Relaxed structures from a DFT study of an O vacancy in amorphous InGaZnO4 of low density (4.75 g/cm³)

They can include metastable forms and reference structures, such as a clean host or a free molecule. Learned potentials proposed many of the starting structures, and made any amorphous part.

A periodic cell (Ga24In24O95Zn24), relaxed in r2SCAN:
167
Lattice="13.9141 0 0 0 13.9141 0 0 0 13.9141" pbc="T T T"
O 12.03 2.209 0.044
O 6.286 8.991 0.121
Zn 4.787 1.403 0.319
O 3.612 5.859 0.266
O 11.033 8.775 0.282
Zn 2.273 9.845 0.307
O 6.8 1.536 0.483
In 7.353 7.217 0.623
O 6.638 12.295 0.559
O 4.064 13.558 0.599
In 11.058 10.905 0.698
In 13.248 8.441 0.782
O 0.331 5.597 0.923
O 1.41 8.249 0.89
O 8.956 10.761 1.062
O 13.077 10.504 1.157
Zn 9.383 4.85 1.319
O 11.32 4.377 1.438
Zn 2.148 6.513 1.406
O 4.842 3.164 1.547
Ga 5.217 12.61 1.659
Zn 5.416 9.079 1.81
O 8.941 6.605 1.927
O 11.171 0.457 2.032
Zn 10.389 7.907 2.026
Zn 6.648 2.606 2.093
O 2.146 10.924 2.088
Zn 12.791 5.525 2.166
In 11.662 2.46 2.336
O 12.267 7.453 2.386
O 8.014 4.077 2.472
O 6.314 7.374 2.499
O 3.827 8.479 2.714
O 5.031 10.929 2.686
In 0.226 11.193 2.788
O 10.815 11.641 2.78
Ga 9.126 10.81 2.895
Zn 4.043 4.092 3.005
O 2.845 5.674 3.073
Zn 7.352 5.843 3.193
O 9.557 9.091 3.322
Ga 3.294 10.149 3.28
O 13.506 13.062 3.345
Ga 11.623 13.16 3.348
O 5.633 13.413 3.301
O 13.406 2.45 3.417
O 7.05 2.009 3.905
O 10.185 2.571 3.896
In 4.648 7.014 3.947
Ga 8.474 3.191 4.046
O 12.529 5.226 4.048
O 5.638 5.138 4.088
O 7.918 11.511 4.061
Ga 6.111 11.78 4.051
Zn 12.577 7.167 4.41
O 3.958 2.868 4.55
Ga 1.825 5.824 4.649
O 0.694 7.277 4.61
O 13.849 10.184 4.56
In 13.701 0.807 4.769
In 5.343 1.231 4.765
Ga 13.28 3.771 4.797
O 11.705 0.068 4.994
O 2.792 9.78 4.982
In 9.29 8.066 5.087
O 1.101 4.258 5.214
Ga 1.15 8.948 5.191
O 8.329 4.254 5.522
O 3.389 6.145 5.631
O 11.332 7.954 5.613
O 5.43 11.074 5.593
O 1.484 1.127 5.773
In 10.752 1.753 5.751
Zn 2.276 2.825 5.815
O 5.726 7.53 5.801
O 4.329 13.75 5.837
In 4.761 4.374 5.929
O 12.616 2.563 6.018
Zn 8.401 11.435 6.021
In 7.511 6.224 6.161
Zn 13.855 11.383 6.186
O 8.15 9.498 6.299
O 1.587 12.187 6.487
In 5.989 9.386 6.744
O 5.807 2.133 6.767
O 9.818 12.409 6.82
Ga 5.334 12.565 6.798
O 7.117 12.823 6.833
Zn 2.576 13.81 6.781
O 9.078 1.555 6.868
O 1.112 9.106 7.026
In 7.608 3.093 7.087
Zn 4.003 7.213 7.107
Zn 11.879 8.945 7.102
O 12.439 10.808 7.193
O 3.398 3.501 7.275
O 6.241 4.933 7.325
In 2.722 10.617 7.259
O 4.069 9.074 7.603
O 8.595 6.828 7.929
In 8.642 13.718 7.969
Ga 4.437 2.237 8.097
O 4.152 11.971 8.055
Zn 8.531 8.791 8.219
In 10.94 11.553 8.347
O 3.475 0.747 8.487
O 10.303 9.425 8.473
O 8.624 3.778 8.728
O 6.782 9.503 8.705
Ga 0.619 9.096 8.805
O 4.108 6.596 8.9
O 12.825 8.471 8.874
Ga 8.639 5.567 9.229
O 1.514 10.702 9.195
O 7.765 0.81 9.601
O 5.262 3.009 9.605
In 5.298 5.161 9.643
O 9.8 12.828 9.566
Zn 3.628 8.174 9.83
O 6.145 12.264 9.765
In 4.208 13.238 9.789
Ga 11.48 9.152 9.929
O 1.593 8.087 10.007
Ga 5.9 10.452 9.973
Zn 8.1 2.603 10.071
O 7.145 5.78 10.316
O 4.116 10.003 10.396
O 11.622 10.911 10.373
O 9.761 5.294 10.685
Ga 2.405 10.732 10.801
Ga 7.092 13.469 10.782
O 5.484 0.45 11.233
O 10.958 7.954 11.19
Ga 5.479 2.307 11.325
Zn 11.308 6.106 11.34
O 3.004 12.437 11.296
In 10.072 11.932 11.414
O 4.546 5.077 11.635
O 7.227 3.053 11.71
O 6.372 10.1 11.724
Ga 1.091 8.127 11.778
O 3.941 7.943 11.954
In 8.133 5.306 12.099
O 1.568 6.282 12.114
O 8.064 12.629 12.088
O 1.582 9.856 12.234
O 9.332 10.162 12.293
Ga 3.399 6.266 12.398
O 12.382 5.003 12.483
Ga 4.918 9.351 12.569
O 13.403 7.677 12.683
Ga 9.989 8.507 12.658
O 4.432 2.571 12.771
O 8.739 7.213 12.952
Zn 3.728 12.416 13.039
Ga 0.024 5.898 13.086
O 11.191 12.413 13.162
O 9.217 0.899 13.34
Zn 8.2 2.499 13.339
In 7.572 10.758 13.334
O 9.498 4.048 13.379
Ga 11.374 3.844 13.521
O 3.987 10.564 13.628
In 4.992 4.371 13.688
O 6.856 5.311 13.782
In 11.082 0.395 13.878
Zn 7.712 13.75 13.869

A periodic cell (Ga24In24O95Zn24), relaxed in HSE06:
167
Lattice="13.9141 0 0 0 13.9141 0 0 0 13.9141" pbc="T T T"
O 12.041 2.201 0.006
O 6.296 8.991 0.132
Zn 4.778 1.412 0.318
O 3.589 5.839 0.271
O 11.023 8.801 0.276
Zn 2.255 9.829 0.314
O 6.797 1.535 0.481
In 7.348 7.207 0.609
O 6.638 12.287 0.557
O 4.071 13.556 0.6
In 11.065 10.92 0.698
In 13.238 8.45 0.794
O 0.315 5.566 0.914
O 1.388 8.236 0.91
O 8.967 10.787 1.052
O 13.069 10.501 1.182
Zn 9.391 4.843 1.313
O 11.322 4.342 1.428
Zn 2.118 6.481 1.411
O 4.839 3.177 1.54
Ga 5.226 12.618 1.662
Zn 5.451 9.084 1.839
O 8.943 6.602 1.895
O 11.22 0.458 2.007
Zn 10.376 7.922 2.016
Zn 6.644 2.608 2.087
O 2.141 10.913 2.096
Zn 12.772 5.522 2.16
In 11.676 2.449 2.33
O 12.255 7.448 2.372
O 8.023 4.071 2.466
O 6.326 7.363 2.484
O 3.862 8.487 2.746
O 5.037 10.941 2.693
In 0.234 11.199 2.794
O 10.815 11.662 2.771
Ga 9.132 10.825 2.886
Zn 4.033 4.093 3.006
O 2.831 5.675 3.088
Zn 7.357 5.835 3.183
O 9.545 9.103 3.317
Ga 3.302 10.152 3.282
O 13.522 13.063 3.345
Ga 11.642 13.169 3.336
O 5.639 13.419 3.301
O 13.403 2.458 3.422
O 7.045 2.009 3.902
O 10.188 2.54 3.879
Ga 8.483 3.174 4.03
O 12.532 5.227 4.048
In 4.665 7.016 3.957
Ga 6.122 11.794 4.049
O 5.629 5.146 4.079
O 7.928 11.524 4.053
Zn 12.572 7.162 4.416
O 3.972 2.873 4.557
O 0.696 7.286 4.639
O 13.857 10.196 4.559
Ga 1.829 5.837 4.667
In 13.711 0.819 4.752
In 5.349 1.245 4.779
Ga 13.283 3.782 4.805
O 11.725 0.088 4.973
O 2.779 9.808 4.974
In 9.278 8.083 5.08
O 1.099 4.271 5.224
Ga 1.156 8.963 5.197
O 8.35 4.242 5.498
O 3.401 6.152 5.633
O 11.312 7.96 5.606
O 5.471 11.091 5.6
In 10.763 1.756 5.74
O 1.482 1.128 5.761
Zn 2.272 2.832 5.822
O 5.739 7.542 5.794
O 4.351 13.758 5.837
In 4.763 4.386 5.921
O 12.606 2.579 6.015
Zn 8.397 11.449 6.026
In 7.526 6.225 6.153
Zn 13.854 11.371 6.201
O 8.152 9.503 6.299
O 1.582 12.182 6.527
In 5.995 9.392 6.738
O 5.828 2.126 6.781
O 9.826 12.399 6.842
Ga 5.348 12.573 6.806
Zn 2.581 13.806 6.77
O 9.105 1.557 6.868
O 7.129 12.828 6.874
O 1.115 9.118 7.032
In 7.623 3.096 7.056
Zn 4.021 7.226 7.111
Zn 11.855 8.943 7.108
O 12.431 10.803 7.208
O 3.417 3.502 7.264
O 6.261 4.928 7.27
In 2.72 10.625 7.288
O 4.076 9.094 7.565
O 8.58 6.819 7.934
O 4.147 11.994 8.049
In 8.675 13.723 7.972
Ga 4.45 2.245 8.097
Zn 8.522 8.785 8.22
In 10.95 11.55 8.361
O 3.492 0.756 8.492
O 10.294 9.428 8.488
O 8.604 3.767 8.714
O 6.773 9.511 8.701
Ga 0.612 9.085 8.803
O 4.13 6.602 8.905
O 12.818 8.464 8.878
Ga 8.611 5.549 9.219
O 1.506 10.682 9.21
O 7.787 0.782 9.602
O 5.244 3.031 9.613
O 9.846 12.842 9.574
In 5.269 5.163 9.688
O 6.112 12.248 9.794
In 4.196 13.241 9.79
Zn 3.605 8.147 9.867
Ga 11.474 9.144 9.931
O 1.568 8.073 10.015
Ga 5.882 10.435 9.981
Zn 8.121 2.577 10.059
O 7.129 5.754 10.32
O 4.098 9.986 10.378
O 11.616 10.897 10.382
O 9.739 5.291 10.67
Ga 2.403 10.724 10.807
Ga 7.082 13.456 10.774
O 5.485 0.458 11.207
O 10.965 7.95 11.2
Ga 5.488 2.305 11.318
Zn 11.299 6.092 11.305
O 3.003 12.429 11.292
In 10.077 11.929 11.412
O 4.505 5.081 11.649
O 7.238 3.035 11.693
O 6.353 10.099 11.736
Ga 1.06 8.127 11.781
O 3.951 7.936 11.976
In 8.136 5.312 12.095
O 1.548 6.29 12.12
O 8.067 12.634 12.081
O 1.571 9.845 12.232
O 9.317 10.163 12.277
Ga 3.372 6.272 12.418
O 12.372 4.999 12.47
Ga 4.926 9.339 12.603
O 13.394 7.675 12.709
Ga 9.984 8.514 12.654
O 4.446 2.578 12.763
O 8.73 7.219 12.942
Ga 0.006 5.892 13.087
Zn 3.706 12.403 13.05
O 11.192 12.415 13.158
Zn 8.204 2.485 13.32
In 7.575 10.768 13.324
O 9.231 0.894 13.378
O 9.501 4.048 13.368
Ga 11.375 3.831 13.505
O 3.967 10.549 13.626
In 4.977 4.374 13.683
O 6.835 5.322 13.749
In 11.102 0.396 13.859
Zn 7.716 13.75 13.883
